Relaxed structures from a DFT study of Ni(dmap)2 adsorbed on Ni-terminated δ-Ni2Si(100) (axes b < a < c) precovered with 5.1 I per nm²

They can include metastable forms and reference structures, such as a clean host or a free molecule. Learned potentials proposed many of the starting structures, and made any amorphous part.

A slab (I8Ni72Si36), relaxed in rev-vdW-DF2 with the first 48 atoms held:
116
Lattice="13.1821 0 0 -5.6624 11.904 0 0 0 22.5" pbc="T T F"
Ni -0.02 1.707 6
Ni 10.021 3.691 6
Ni 6.881 5.675 6
Ni 3.74 7.659 6
Ni 0.599 9.643 6
Ni -2.542 11.627 6
Ni 4.464 1.849 6.646
Ni 1.323 3.833 6.646
Ni -1.818 5.817 6.646
Ni 8.223 7.801 6.646
Ni 5.083 9.785 6.646
Ni 1.942 11.769 6.646
Si 8.826 1.8 6.872
Si 5.686 3.784 6.872
Si 2.545 5.768 6.872
Si -0.596 7.752 6.872
Si -3.737 9.736 6.872
Si 6.305 11.72 6.872
Si 2.235 1.8 7.232
Si -0.905 3.784 7.232
Si 9.136 5.768 7.232
Si 5.995 7.752 7.232
Si 2.854 9.736 7.232
Si -0.286 11.72 7.232
Ni 11.055 1.849 7.459
Ni 7.914 3.833 7.459
Ni 4.773 5.817 7.459
Ni 1.632 7.801 7.459
Ni -1.508 9.785 7.459
Ni -4.649 11.769 7.459
Ni 6.571 1.707 8.104
Ni 3.43 3.691 8.104
Ni 0.289 5.675 8.104
Ni -2.851 7.659 8.104
Ni 7.19 9.643 8.104
Ni 4.049 11.627 8.104
Ni 3.47 0.277 8.508
Ni 0.33 2.261 8.508
Ni 10.371 4.245 8.508
Ni 7.23 6.229 8.508
Ni 4.09 8.213 8.508
Ni 0.949 10.197 8.508
Ni 12.169 0.135 9.154
Ni 9.028 2.119 9.154
Ni 5.887 4.103 9.154
Ni 2.747 6.087 9.154
Ni -0.394 8.071 9.154
Ni -3.535 10.055 9.154
Si 7.805 0.179 9.337
Si 4.661 2.165 9.337
Si 1.523 4.15 9.324
Si -1.616 6.136 9.293
Si 8.425 8.12 9.293
Si 5.283 10.102 9.324
Si 1.201 0.155 9.774
Si 11.244 2.148 9.77
Si 8.104 4.134 9.766
Si 4.962 6.116 9.77
Si 1.814 8.095 9.774
Si -1.325 10.076 9.777
Ni 5.567 0.118 9.91
Ni 2.421 2.098 9.912
Ni -0.717 4.091 9.899
Ni 9.326 6.068 9.881
Ni 6.192 8.054 9.899
Ni 3.044 10.031 9.912
Ni 10.062 0.26 10.566
Ni 6.915 2.252 10.571
Ni 3.764 4.238 10.566
Ni 0.635 6.211 10.582
Ni -2.51 8.2 10.618
Ni 7.525 10.185 10.582
Ni -0.022 1.719 11.02
Ni 3.751 7.663 11.02
Ni 0.634 9.703 11.007
Ni -2.503 11.685 11.007
Ni 10.006 3.66 11.088
Ni 6.859 5.648 11.088
Ni -1.87 5.787 11.499
Ni 8.219 7.742 11.5
Ni 4.449 1.826 11.596
Ni 1.298 3.789 11.566
Ni 5.053 9.744 11.566
Ni 1.927 11.746 11.596
Si -0.639 7.69 12.021
Si -3.774 9.67 12.021
Si 8.789 1.724 12.065
Si 5.633 3.717 12.065
Si 2.462 5.684 12.083
Si 6.265 11.609 12.083
Si -0.916 3.715 12.194
Si 9.085 5.688 12.16
Si 5.938 7.712 12.194
Si 2.246 1.804 12.263
Ni 1.607 7.767 12.327
Ni -1.536 9.742 12.335
Si 2.854 9.747 12.263
Ni -4.669 11.731 12.327
Si -0.28 11.729 12.268
Ni 11.054 1.806 12.426
Ni 4.735 5.798 12.426
Ni 7.892 3.798 12.467
Ni 0.171 5.606 12.947
Ni 7.179 9.507 12.947
Ni 6.568 1.702 12.997
Ni 3.408 3.694 12.988
Ni 4.062 11.608 12.988
Ni -2.952 7.499 13.075
I 1.461 0.863 14.644
I 2.342 8.634 14.644
I -0.965 10.646 14.651
I -1.453 6.14 14.796
I 8.359 8.27 14.796
I 10.726 1.028 14.882
I 7.456 3.109 14.9
I 4.173 5.168 14.882

A slab (I8Ni72Si36), relaxed in rev-vdW-DF2 with the first 48 atoms held:
116
Lattice="13.1821 0 0 -5.6624 11.904 0 0 0 22.5" pbc="T T F"
Ni -0.02 1.707 6
Ni 10.021 3.691 6
Ni 6.881 5.675 6
Ni 3.74 7.659 6
Ni 0.599 9.643 6
Ni -2.542 11.627 6
Ni 4.464 1.849 6.646
Ni 1.323 3.833 6.646
Ni -1.818 5.817 6.646
Ni 8.223 7.801 6.646
Ni 5.083 9.785 6.646
Ni 1.942 11.769 6.646
Si 8.826 1.8 6.872
Si 5.686 3.784 6.872
Si 2.545 5.768 6.872
Si -0.596 7.752 6.872
Si -3.737 9.736 6.872
Si 6.305 11.72 6.872
Si 2.235 1.8 7.232
Si -0.905 3.784 7.232
Si 9.136 5.768 7.232
Si 5.995 7.752 7.232
Si 2.854 9.736 7.232
Si -0.286 11.72 7.232
Ni 11.055 1.849 7.459
Ni 7.914 3.833 7.459
Ni 4.773 5.817 7.459
Ni 1.632 7.801 7.459
Ni -1.508 9.785 7.459
Ni -4.649 11.769 7.459
Ni 6.571 1.707 8.104
Ni 3.43 3.691 8.104
Ni 0.289 5.675 8.104
Ni -2.851 7.659 8.104
Ni 7.19 9.643 8.104
Ni 4.049 11.627 8.104
Ni 3.47 0.277 8.508
Ni 0.33 2.261 8.508
Ni 10.371 4.245 8.508
Ni 7.23 6.229 8.508
Ni 4.09 8.213 8.508
Ni 0.949 10.197 8.508
Ni 12.169 0.135 9.154
Ni 9.028 2.119 9.154
Ni 5.887 4.103 9.154
Ni 2.747 6.087 9.154
Ni -0.394 8.071 9.154
Ni -3.535 10.055 9.154
Si 7.806 0.18 9.338
Si 4.665 2.167 9.339
Si 1.523 4.154 9.315
Si -1.617 6.136 9.287
Si 8.422 8.117 9.293
Si 5.282 10.099 9.326
Si 1.199 0.154 9.763
Si 11.249 2.147 9.768
Si 8.107 4.133 9.766
Si 4.952 6.102 9.776
Si 1.812 8.1 9.773
Si -1.326 10.08 9.774
Ni 5.57 0.121 9.912
Ni 2.425 2.108 9.895
Ni -0.716 4.093 9.895
Ni 9.326 6.067 9.881
Ni 6.18 8.035 9.893
Ni 3.046 10.033 9.914
Ni 7.498 10.13 10.537
Ni 10.076 0.257 10.571
Ni 6.921 2.253 10.571
Ni 3.76 4.236 10.619
Ni 0.634 6.22 10.584
Ni -2.517 8.203 10.616
Ni -0.01 1.743 11.043
Ni 3.745 7.662 11.019
Ni 0.631 9.716 11.003
Ni -2.481 11.7 11.021
Ni 10.017 3.657 11.089
Ni 6.86 5.639 11.083
Ni 1.319 3.81 11.55
Ni -1.869 5.799 11.495
Ni 8.21 7.725 11.502
Ni 4.439 1.855 11.594
Ni 5.053 9.741 11.571
Ni 1.933 11.751 11.596
Si -0.644 7.703 12.011
Si -3.774 9.659 12.009
Si 8.803 1.725 12.069
Si 5.645 3.721 12.071
Si 2.465 5.713 12.085
Si 6.271 11.611 12.089
Si 2.212 1.772 12.221
Si -0.914 3.734 12.184
Si 9.092 5.686 12.164
Si 5.934 7.712 12.186
Ni -4.665 11.717 12.174
Ni 1.596 7.79 12.33
Ni -1.537 9.751 12.329
Si 2.858 9.758 12.266
Si -0.28 11.744 12.271
Ni 11.068 1.816 12.436
Ni 4.732 5.789 12.431
Ni 7.906 3.795 12.472
Ni 0.176 5.619 12.945
Ni 7.199 9.526 12.921
Ni 6.57 1.709 12.99
Ni 4.063 11.624 12.997
Ni 3.374 3.708 13.117
Ni -2.948 7.51 13.074
I 2.272 8.698 14.649
I -1.093 10.723 14.656
I 2.21 2.162 14.85
I -1.45 6.149 14.794
I 8.39 8.347 14.799
I 10.892 0.968 14.878
I 7.498 3.063 14.908
I 4.384 5.396 14.889

A slab (I8Ni72Si36), relaxed in rev-vdW-DF2 with the first 48 atoms held:
116
Lattice="13.1821 0 0 -5.6624 11.904 0 0 0 22.5" pbc="T T F"
Ni -0.02 1.707 6
Ni 10.021 3.691 6
Ni 6.881 5.675 6
Ni 3.74 7.659 6
Ni 0.599 9.643 6
Ni -2.542 11.627 6
Ni 4.464 1.849 6.646
Ni 1.323 3.833 6.646
Ni -1.818 5.817 6.646
Ni 8.223 7.801 6.646
Ni 5.083 9.785 6.646
Ni 1.942 11.769 6.646
Si 8.826 1.8 6.872
Si 5.686 3.784 6.872
Si 2.545 5.768 6.872
Si -0.596 7.752 6.872
Si -3.737 9.736 6.872
Si 6.305 11.72 6.872
Si 2.235 1.8 7.232
Si -0.905 3.784 7.232
Si 9.136 5.768 7.232
Si 5.995 7.752 7.232
Si 2.854 9.736 7.232
Si -0.286 11.72 7.232
Ni 11.055 1.849 7.459
Ni 7.914 3.833 7.459
Ni 4.773 5.817 7.459
Ni 1.632 7.801 7.459
Ni -1.508 9.785 7.459
Ni -4.649 11.769 7.459
Ni 6.571 1.707 8.104
Ni 3.43 3.691 8.104
Ni 0.289 5.675 8.104
Ni -2.851 7.659 8.104
Ni 7.19 9.643 8.104
Ni 4.049 11.627 8.104
Ni 3.47 0.277 8.508
Ni 0.33 2.261 8.508
Ni 10.371 4.245 8.508
Ni 7.23 6.229 8.508
Ni 4.09 8.213 8.508
Ni 0.949 10.197 8.508
Ni 12.169 0.135 9.154
Ni 9.028 2.119 9.154
Ni 5.887 4.103 9.154
Ni 2.747 6.087 9.154
Ni -0.394 8.071 9.154
Ni -3.535 10.055 9.154
Si 7.808 0.179 9.332
Si 4.66 2.168 9.331
Si 1.523 4.151 9.326
Si -1.618 6.134 9.294
Si 8.424 8.118 9.294
Si 5.283 10.103 9.326
Si 1.206 0.153 9.772
Si 11.249 2.146 9.771
Si 8.095 4.12 9.773
Si 4.958 6.12 9.771
Si 1.81 8.098 9.772
Si -1.327 10.072 9.767
Ni 5.571 0.124 9.895
Ni 2.42 2.098 9.914
Ni -0.715 4.09 9.9
Ni 9.316 6.053 9.873
Ni 6.19 8.055 9.9
Ni 3.045 10.031 9.915
Ni 10.068 0.259 10.561
Ni 6.91 2.245 10.616
Ni 3.761 4.243 10.561
Ni 0.626 6.217 10.583
Ni -2.541 8.15 10.577
Ni 7.535 10.18 10.583
Ni -0.009 1.715 11.02
Ni 3.742 7.673 11.02
Ni 0.652 9.715 11.031
Ni -2.5 11.706 11.031
Ni 10.013 3.655 11.075
Ni 6.851 5.652 11.075
Ni -1.875 5.774 11.502
Ni 8.21 7.731 11.502
Ni 4.471 1.835 11.582
Ni 1.3 3.789 11.568
Ni 5.053 9.745 11.568
Ni 1.925 11.77 11.583
Si -0.65 7.686 12.024
Si -3.772 9.658 12.024
Si 8.805 1.731 12.053
Si 5.633 3.735 12.053
Si 2.456 5.69 12.078
Si 6.273 11.606 12.079
Si -0.91 3.712 12.199
Si 9.083 5.683 12.15
Si 5.933 7.717 12.199
Ni -1.534 9.745 12.184
Si -0.3 11.699 12.232
Si 2.253 1.805 12.271
Ni 1.597 7.769 12.328
Si 2.852 9.754 12.271
Ni -4.663 11.724 12.328
Ni 11.07 1.801 12.421
Ni 7.886 3.788 12.447
Ni 4.723 5.81 12.421
Ni 0.173 5.606 12.948
Ni 7.178 9.509 12.948
Ni 3.419 3.695 12.976
Ni -2.939 7.52 13.049
Ni 4.058 11.619 12.976
Ni 6.571 1.707 13.112
I 1.553 0.77 14.661
I 2.218 8.676 14.661
I -1.451 6.171 14.788
I 8.386 8.285 14.788
I 5.56 0.107 14.863
I 10.732 1.021 14.878
I 7.64 3.399 14.899
I 4.163 5.17 14.878

A slab (I8Ni72Si36), relaxed in rev-vdW-DF2 with the first 48 atoms held:
116
Lattice="13.1821 0 0 -5.6624 11.904 0 0 0 22.5" pbc="T T F"
Ni -0.02 1.707 6
Ni 10.021 3.691 6
Ni 6.881 5.675 6
Ni 3.74 7.659 6
Ni 0.599 9.643 6
Ni -2.542 11.627 6
Ni 4.464 1.849 6.646
Ni 1.323 3.833 6.646
Ni -1.818 5.817 6.646
Ni 8.223 7.801 6.646
Ni 5.083 9.785 6.646
Ni 1.942 11.769 6.646
Si 8.826 1.8 6.872
Si 5.686 3.784 6.872
Si 2.545 5.768 6.872
Si -0.596 7.752 6.872
Si -3.737 9.736 6.872
Si 6.305 11.72 6.872
Si 2.235 1.8 7.232
Si -0.905 3.784 7.232
Si 9.136 5.768 7.232
Si 5.995 7.752 7.232
Si 2.854 9.736 7.232
Si -0.286 11.72 7.232
Ni 11.055 1.849 7.459
Ni 7.914 3.833 7.459
Ni 4.773 5.817 7.459
Ni 1.632 7.801 7.459
Ni -1.508 9.785 7.459
Ni -4.649 11.769 7.459
Ni 6.571 1.707 8.104
Ni 3.43 3.691 8.104
Ni 0.289 5.675 8.104
Ni -2.851 7.659 8.104
Ni 7.19 9.643 8.104
Ni 4.049 11.627 8.104
Ni 3.47 0.277 8.508
Ni 0.33 2.261 8.508
Ni 10.371 4.245 8.508
Ni 7.23 6.229 8.508
Ni 4.09 8.213 8.508
Ni 0.949 10.197 8.508
Ni 12.169 0.135 9.154
Ni 9.028 2.119 9.154
Ni 5.887 4.103 9.154
Ni 2.747 6.087 9.154
Ni -0.394 8.071 9.154
Ni -3.535 10.055 9.154
Si 7.797 0.186 9.318
Si 1.515 4.139 9.332
Si -1.612 6.13 9.341
Si 8.433 8.121 9.331
Si 5.284 10.099 9.275
Si 4.656 2.166 9.351
Si 1.197 0.146 9.776
Si 11.234 2.135 9.778
Si 8.104 4.131 9.764
Si 4.965 6.109 9.765
Si 1.809 8.095 9.762
Si -1.332 10.074 9.766
Ni 5.56 0.117 9.911
Ni 2.409 2.085 9.934
Ni -0.731 4.065 9.926
Ni 9.335 6.076 9.902
Ni 6.197 8.051 9.885
Ni 3.047 10.039 9.887
Ni 3.74 4.194 10.528
Ni 10.029 0.267 10.575
Ni 6.899 2.273 10.578
Ni 0.602 6.169 10.574
Ni -2.487 8.179 10.63
Ni 7.546 10.167 10.62
Ni 0.005 1.742 11.018
Ni 10.016 3.717 11.042
Ni 3.775 7.726 11.048
Ni 0.612 9.719 11.003
Ni -2.503 11.679 11.008
Ni 6.943 5.694 11.059
Ni 5.083 9.777 11.481
Ni 4.44 1.828 11.614
Ni 1.286 3.786 11.576
Ni -1.801 5.763 11.595
Ni 8.224 7.805 11.576
Ni 1.913 11.763 11.561
Si 2.524 5.737 11.972
Si -0.618 7.693 12.04
Si -3.733 9.698 12.004
Si 6.275 11.673 11.992
Si 8.765 1.722 12.081
Si 5.633 3.713 12.107
Si 9.131 5.711 12.177
Ni 4.766 5.785 12.193
Si 5.953 7.707 12.156
Ni 1.613 7.79 12.188
Si 2.801 9.733 12.182
Si 2.257 1.773 12.306
Ni 11.006 1.795 12.32
Si -0.904 3.728 12.276
Ni -1.503 9.759 12.337
Ni -4.672 11.712 12.334
Si -0.28 11.755 12.27
Ni 7.903 3.821 12.44
Ni 3.394 3.728 12.927
Ni 6.591 1.711 13.018
Ni 4.019 11.513 12.953
Ni 0.35 5.621 13.056
Ni -2.907 7.55 13.068
Ni 7.001 9.545 13.079
I 1.52 0.562 14.685
I 11.376 2.588 14.69
I 8.432 8.192 14.746
I -0.684 10.582 14.656
I -1.305 6.533 14.82
I 5.136 10.262 14.816
I 7.342 3.224 14.907
I 2.09 4.667 14.861

A slab (C10H24I8N2Ni73O2Si36, net moment 0.4 μB), relaxed in rev-vdW-DF2 with the first 48 atoms held:
155
Lattice="13.1821 0 0 -5.6624 11.904 0 0 0 27.5" pbc="T T F"
Ni -0.02 1.707 6
Ni 10.021 3.691 6
Ni 6.881 5.675 6
Ni 3.74 7.659 6
Ni 0.599 9.643 6
Ni -2.542 11.627 6
Ni 4.464 1.849 6.646
Ni 1.323 3.833 6.646
Ni -1.818 5.817 6.646
Ni 8.223 7.801 6.646
Ni 5.083 9.785 6.646
Ni 1.942 11.769 6.646
Si 8.826 1.8 6.872
Si 5.686 3.784 6.872
Si 2.545 5.768 6.872
Si -0.596 7.752 6.872
Si -3.737 9.736 6.872
Si 6.305 11.72 6.872
Si 2.235 1.8 7.232
Si -0.905 3.784 7.232
Si 9.136 5.768 7.232
Si 5.995 7.752 7.232
Si 2.854 9.736 7.232
Si -0.286 11.72 7.232
Ni 11.055 1.849 7.459
Ni 7.914 3.833 7.459
Ni 4.773 5.817 7.459
Ni 1.632 7.801 7.459
Ni -1.508 9.785 7.459
Ni -4.649 11.769 7.459
Ni 6.571 1.707 8.104
Ni 3.43 3.691 8.104
Ni 0.289 5.675 8.104
Ni -2.851 7.659 8.104
Ni 7.19 9.643 8.104
Ni 4.049 11.627 8.104
Ni 3.47 0.277 8.508
Ni 0.33 2.261 8.508
Ni 10.371 4.245 8.508
Ni 7.23 6.229 8.508
Ni 4.09 8.213 8.508
Ni 0.949 10.197 8.508
Ni 12.169 0.135 9.154
Ni 9.028 2.119 9.154
Ni 5.887 4.103 9.154
Ni 2.747 6.087 9.154
Ni -0.394 8.071 9.154
Ni -3.535 10.055 9.154
Si 7.807 0.179 9.342
Si 4.665 2.163 9.325
Si 1.52 4.153 9.284
Si -1.616 6.142 9.325
Si 8.416 8.115 9.3
Si 5.282 10.095 9.345
Si 1.199 0.16 9.766
Si 11.243 2.149 9.766
Si 8.104 4.132 9.772
Si 4.951 6.104 9.776
Si 1.81 8.095 9.773
Si -1.317 10.069 9.768
Ni 5.568 0.113 9.91
Ni 2.424 2.109 9.892
Ni -0.72 4.096 9.887
Ni 9.333 6.07 9.894
Ni 6.173 8.029 9.924
Ni 3.046 10.034 9.919
Ni 7.498 10.138 10.527
Ni 10.079 0.256 10.568
Ni 6.914 2.249 10.563
Ni 3.78 4.221 10.584
Ni 0.611 6.234 10.631
Ni -2.51 8.197 10.626
Ni 6.885 5.668 11.046
Ni 3.754 7.701 11.008
Ni 0.635 9.702 11.013
Ni -2.482 11.67 11.001
Ni -0.028 1.746 11.055
Ni 10.024 3.689 11.08
Ni 1.291 3.822 11.491
Ni 8.19 7.743 11.518
Ni 4.455 1.823 11.572
Ni -1.839 5.818 11.568
Ni 5.06 9.746 11.603
Ni 1.935 11.74 11.601
Si 2.501 5.727 11.999
Si -0.631 7.724 12.034
Si -3.77 9.677 11.987
Si 8.79 1.726 12.053
Si 5.628 3.702 12.083
Si 6.272 11.627 12.097
Si 2.232 1.745 12.186
Si -0.949 3.729 12.157
Si 9.08 5.718 12.176
Ni -4.66 11.733 12.178
Ni 4.735 5.767 12.341
Si 5.945 7.747 12.278
Si 2.863 9.748 12.279
Ni -1.532 9.769 12.341
Si -0.265 11.736 12.265
Ni 11.044 1.823 12.428
Ni 7.901 3.802 12.416
Ni 1.6 7.776 12.359
Ni 7.228 9.587 12.92
Ni 6.567 1.712 12.991
Ni 3.316 3.622 12.959
Ni 4.053 11.628 12.996
Ni 0.245 5.494 13.075
Ni -2.999 7.582 13.078
I 5.217 6.378 14.736
I 2.126 8.698 14.692
I -1.227 10.817 14.681
I 1.66 4.084 14.804
I -1.564 6.259 14.778
I 10.889 0.983 14.871
I 7.483 3.12 14.891
I 8.516 8.643 14.874
H 8.056 0.428 16.326
H 4.222 2.835 16.512
H 5.931 1.129 16.625
H 7.689 5.471 16.685
H -1.47 3.216 16.861
H 9.784 4.699 17.008
C 8.103 0.069 17.361
H 2.055 10.939 17.404
H 3.193 1.746 17.491
C 3.925 2.567 17.538
H 9.141 0.106 17.708
C 5.87 0.981 17.714
C 7.55 5.647 17.758
H 5.373 0.011 17.906
C -1.373 3.223 17.957
H 3.442 3.442 17.996
H 6.489 5.525 18.005
H 7.889 6.669 18.003
C 9.773 4.704 18.11
N 7.275 0.942 18.223
H -0.668 4.02 18.241
C 5.158 2.17 18.341
H -0.953 2.259 18.274
O 9.577 2.359 18.33
Ni 7.82 2.804 18.293
O 6.072 3.249 18.39
N 8.341 4.663 18.531
H 10.247 5.639 18.465
C 10.449 3.438 18.61
H 4.839 1.911 19.377
C 7.332 0.44 19.617
H 10.605 3.512 19.711
H 1.302 11.303 19.654
H 8.374 0.476 19.957
C 8.185 4.956 19.976
H 7.123 4.869 20.232
H 8.539 5.981 20.19
H 6.712 1.068 20.268
H 8.764 4.241 20.572

A slab (C10H24I8N2Ni73O2Si36, net moment 0.4 μB), relaxed in rev-vdW-DF2 with the first 48 atoms held:
155
Lattice="13.1821 0 0 -5.6624 11.904 0 0 0 27.5" pbc="T T F"
Ni -0.02 1.707 6
Ni 10.021 3.691 6
Ni 6.881 5.675 6
Ni 3.74 7.659 6
Ni 0.599 9.643 6
Ni -2.542 11.627 6
Ni 4.464 1.849 6.646
Ni 1.323 3.833 6.646
Ni -1.818 5.817 6.646
Ni 8.223 7.801 6.646
Ni 5.083 9.785 6.646
Ni 1.942 11.769 6.646
Si 8.826 1.8 6.872
Si 5.686 3.784 6.872
Si 2.545 5.768 6.872
Si -0.596 7.752 6.872
Si -3.737 9.736 6.872
Si 6.305 11.72 6.872
Si 2.235 1.8 7.232
Si -0.905 3.784 7.232
Si 9.136 5.768 7.232
Si 5.995 7.752 7.232
Si 2.854 9.736 7.232
Si -0.286 11.72 7.232
Ni 11.055 1.849 7.459
Ni 7.914 3.833 7.459
Ni 4.773 5.817 7.459
Ni 1.632 7.801 7.459
Ni -1.508 9.785 7.459
Ni -4.649 11.769 7.459
Ni 6.571 1.707 8.104
Ni 3.43 3.691 8.104
Ni 0.289 5.675 8.104
Ni -2.851 7.659 8.104
Ni 7.19 9.643 8.104
Ni 4.049 11.627 8.104
Ni 3.47 0.277 8.508
Ni 0.33 2.261 8.508
Ni 10.371 4.245 8.508
Ni 7.23 6.229 8.508
Ni 4.09 8.213 8.508
Ni 0.949 10.197 8.508
Ni 12.169 0.135 9.154
Ni 9.028 2.119 9.154
Ni 5.887 4.103 9.154
Ni 2.747 6.087 9.154
Ni -0.394 8.071 9.154
Ni -3.535 10.055 9.154
Si 7.807 0.18 9.342
Si 4.666 2.166 9.34
Si 1.523 4.154 9.313
Si -1.618 6.136 9.283
Si 8.422 8.117 9.289
Si 5.281 10.099 9.328
Si 1.2 0.153 9.762
Si 11.249 2.146 9.772
Si 8.107 4.133 9.764
Si 4.953 6.102 9.775
Si 1.812 8.1 9.773
Si -1.326 10.081 9.773
Ni 5.57 0.121 9.913
Ni 2.427 2.109 9.893
Ni -0.716 4.093 9.892
Ni 9.327 6.067 9.879
Ni 6.179 8.035 9.891
Ni 3.043 10.032 9.917
Ni 7.497 10.129 10.539
Ni 10.075 0.253 10.565
Ni 6.923 2.253 10.571
Ni 3.762 4.237 10.618
Ni 0.634 6.221 10.585
Ni -2.518 8.207 10.62
Ni -0.002 1.747 11.039
Ni 3.743 7.658 11.021
Ni 0.622 9.712 11.008
Ni -2.481 11.695 11.023
Ni 10.014 3.662 11.088
Ni 6.861 5.636 11.084
Ni 1.32 3.816 11.549
Ni -1.868 5.799 11.489
Ni 8.212 7.723 11.497
Ni 4.438 1.852 11.596
Ni 5.051 9.735 11.575
Ni 1.927 11.744 11.6
Si -0.645 7.706 12.006
Si -3.776 9.661 12.011
Si 8.8 1.721 12.063
Si 5.647 3.718 12.065
Si 2.468 5.719 12.081
Si 6.272 11.604 12.087
Si 2.212 1.774 12.213
Si -0.915 3.736 12.18
Si 9.091 5.679 12.162
Si 5.935 7.708 12.181
Ni -4.667 11.718 12.175
Ni 1.594 7.791 12.337
Si 2.858 9.755 12.272
Si -0.288 11.739 12.272
Ni 11.069 1.813 12.413
Ni 4.736 5.787 12.435
Ni -1.542 9.749 12.35
Ni 7.905 3.789 12.481
Ni 0.171 5.621 12.945
Ni 7.2 9.518 12.922
Ni 6.566 1.702 12.986
Ni 4.062 11.623 12.987
Ni 3.376 3.714 13.111
Ni -2.95 7.499 13.072
I 2.235 8.673 14.67
I -1.149 10.698 14.698
I 2.186 2.205 14.838
I -1.437 6.161 14.822
I 8.345 8.269 14.804
I 10.915 0.979 14.867
I 7.489 3.045 14.925
I 4.399 5.406 14.9
H -5.03 11.69 16.188
H 6.221 10.661 16.718
H 10.36 3.22 16.802
H 3.773 10.619 16.889
H 1.622 4.392 16.973
H -0.792 4.108 17.149
H -4.159 10.461 17.158
C -4.618 11.465 17.18
H 1.793 0.315 17.447
C 6.389 10.54 17.8
C 10.137 3.225 17.875
C 3.881 10.302 17.937
H 3.936 9.202 17.969
H 6.717 9.502 17.991
H 9.445 2.405 18.102
H 9.685 4.196 18.146
C 1.717 4.363 18.068
C -0.777 4.049 18.249
N 7.475 11.497 18.181
Ni 12.262 1.316 18.346
O 0.67 2.189 18.299
H 2.687 3.91 18.317
H 1.709 5.398 18.447
O 10.687 0.442 18.505
H 2.986 10.622 18.488
C 5.125 10.934 18.548
N 11.387 3.028 18.643
C 0.588 3.548 18.685
H -1.052 5.038 18.661
H -4.675 10.176 19.489
C -5.147 11.174 19.515
H 5.203 10.602 19.608
H 1.266 0.028 19.769
H 0.675 3.625 19.794
C 11.078 3.097 20.091
H 10.368 2.297 20.331
H 10.632 4.079 20.331
H 7.239 11.18 20.269
H -1.189 2.961 20.68
